Relaxed surfaces of Sc5ZrN6 (C2/m)

Miller indices refer to the conventional cell with roughly a = 5.6 Å, b = 9.6 Å, c = 5.6 Å, beta = 109.5°. A slab's termination, or an adsorbate's site, needn't be the most stable one. Unless it was free, the lattice is the bulk crystal's, which may come from another functional.

A (131) slab (24 N, 20 Sc and 4 Zr atoms), relaxed in r2SCAN with the first 24 atoms held:
48
Lattice="7.131 0 0 2.8519 8.5577 0 0 0 21.7877" pbc="T T F"
Sc 0.012 0.013 6.327
N 4.991 0.712 6.312
Sc 2.837 1.433 6.322
N 0.716 2.14 6.291
Sc 5.718 2.851 6.326
N 3.569 3.585 6.282
Sc 8.546 4.267 6.337
N 6.4 4.999 6.285
N 2.157 6.411 6.282
Sc 7.137 7.127 6.328
N 4.985 7.828 6.285
Zr 4.272 5.706 6.35
N 7.126 0.003 8.504
Zr 4.991 0.715 8.515
N 2.859 1.422 8.498
Sc 0.721 2.136 8.512
N 5.702 2.844 8.498
Sc 3.564 3.556 8.518
N 8.554 4.278 8.508
Sc 6.424 4.988 8.523
N 4.278 5.707 8.467
Sc 9.262 6.421 8.523
N 7.132 7.139 8.5
Sc 4.986 7.856 8.53
Sc 7.124 0.004 10.758
N 4.994 0.714 10.779
Sc 2.855 1.437 10.764
N 7.846 2.149 10.787
Sc 5.697 2.856 10.769
N 3.56 3.57 10.788
Zr 1.426 4.277 10.765
N 6.422 4.989 10.782
Sc 4.283 5.693 10.752
N 2.137 6.41 10.786
Sc 7.14 7.128 10.76
N 4.991 7.844 10.818
Sc 5.005 0.726 12.946
Zr 4.998 7.845 12.931
N 2.848 1.406 13
Sc 7.831 2.143 12.958
N 5.701 2.854 12.995
Sc 3.58 3.56 12.961
N 1.429 4.279 12.974
Sc 6.407 4.978 12.956
N 4.284 5.725 12.997
Sc 9.262 6.423 12.955
N 7.112 7.139 13.002
N 2.87 8.552 12.998
